Relaxed point defects in Ga2SiMgN4 (Pmn21)

Each is one defect in a periodic cell, named by the atoms that it adds and removes. Nearby atoms may have rearranged, and its site needn't be the most stable one. Unless it was free, the lattice is the bulk crystal's, which may come from another functional.

One N vacancy (Ga32Mg16N63Si16, net moment 1 μB), relaxed in r2SCAN:
127
Lattice="-6.4034 0 10.1817 0 0 20.3633 12.8069 10.7741 -10.1817" pbc="T T T"
Ga 7.995 7.16 -5.101
Mg 9.607 9.915 -5.128
N 8.183 7.148 -3.151
N 9.607 10.041 -3.026
Mg 6.403 6.244 -2.587
Ga 8.015 8.991 -2.544
N 7.828 9.005 -0.599
N 6.403 6.113 -0.485
Ga 1.596 1.759 0.003
Mg 3.21 4.521 -0.026
Ga 4.818 7.165 0.007
Ga 7.989 7.165 0.007
Si 6.403 9.813 0.01
Mg 9.606 9.91 -0.034
N 6.403 9.739 1.757
N 1.777 1.794 1.942
N 4.639 7.181 1.95
N 8.168 7.181 1.95
N 3.285 4.681 2.064
N 9.604 10.057 2.066
Mg 0 0.892 2.513
Ga 1.613 3.696 2.46
Mg 6.403 6.249 2.511
Si 3.231 6.357 2.563
Ga 4.799 9.015 2.554
Ga 8.008 9.015 2.554
N 3.214 6.453 4.308
N 1.425 3.629 4.453
N 4.98 9.01 4.501
N 7.827 9.01 4.501
N 0 0.733 4.609
N 6.403 6.114 4.614
Mg 3.202 4.523 5.04
Ga -1.591 1.792 5.071
Ga 1.591 1.792 5.071
Si 0 4.424 5.07
Ga 4.821 7.167 5.107
Ga 7.986 7.167 5.107
Si 6.403 9.819 5.106
Mg 9.604 9.915 5.053
N 0 4.326 6.822
N 6.403 9.715 6.852
N -1.779 1.769 7.023
N 1.779 1.769 7.023
N 4.638 7.147 7.057
N 8.169 7.147 7.057
N 3.206 4.654 7.156
N 9.603 10.041 7.156
Mg 0 0.867 7.591
Si -3.198 0.96 7.641
Ga -1.608 3.608 7.629
Ga 1.608 3.608 7.629
Si 3.202 6.344 7.648
Ga 4.794 8.994 7.644
Ga 8.013 8.994 7.644
Mg 6.403 6.236 7.654
N -3.195 1.056 9.387
N 3.198 6.442 9.395
N -1.422 3.615 9.572
N 1.422 3.615 9.572
N 4.98 8.995 9.59
N 7.827 8.995 9.59
N 0 0.72 9.697
N 6.403 6.089 9.823
Mg 9.605 9.91 10.147
Ga -1.587 1.777 10.183
Ga 1.587 1.777 10.183
Si 0 4.422 10.187
Mg 3.194 4.521 10.156
Ga 4.789 7.165 10.211
Ga 8.018 7.165 10.211
Si 6.403 9.806 10.195
N 0 4.328 11.93
N 6.403 9.706 11.94
N -1.771 1.768 12.127
N 1.771 1.768 12.127
N 4.617 7.145 12.146
N 8.19 7.145 12.146
N 3.118 4.681 12.246
N 9.607 10.057 12.248
Mg 6.403 6.177 12.638
Mg 0 0.854 12.692
Si -3.203 0.977 12.735
Ga -1.588 3.604 12.739
Ga 1.588 3.604 12.739
Si 3.173 6.357 12.745
Ga 4.79 8.994 12.736
Ga 8.017 8.994 12.736
N -3.2 1.064 14.48
N 3.189 6.453 14.49
N -1.419 3.616 14.686
N 1.419 3.616 14.686
N 4.977 9.007 14.677
N 7.83 9.007 14.677
N 0 0.725 14.794
N 6.403 6.114 14.757
Mg 3.202 4.523 15.222
Ga -1.59 1.775 15.277
Ga 1.59 1.775 15.277
Si 0 4.427 15.294
Ga 4.812 7.16 15.262
Si 6.403 9.809 15.283
N 0 4.333 17.044
N 6.403 9.707 17.028
N -1.775 1.762 17.222
N 1.775 1.762 17.222
N 4.624 7.148 17.213
N 3.197 4.654 17.337
Mg 0 0.854 17.779
Si -3.206 0.96 17.822
Ga -1.609 3.602 17.819
Ga 1.609 3.602 17.819
Si 3.201 6.344 17.829
Ga 4.792 8.991 17.819
N -3.208 1.056 19.568
N 3.206 6.442 19.576
N -1.419 3.605 19.782
N 1.419 3.605 19.782
N 4.979 9.005 19.764
N 0 0.724 19.876
Ga -1.596 1.759 20.366
Si 0 4.388 20.431
N -1.777 1.794 22.305
Ga -1.613 3.696 22.824
Si -3.2 0.977 22.917
N -3.203 1.064 24.661
N -1.425 3.629 24.817
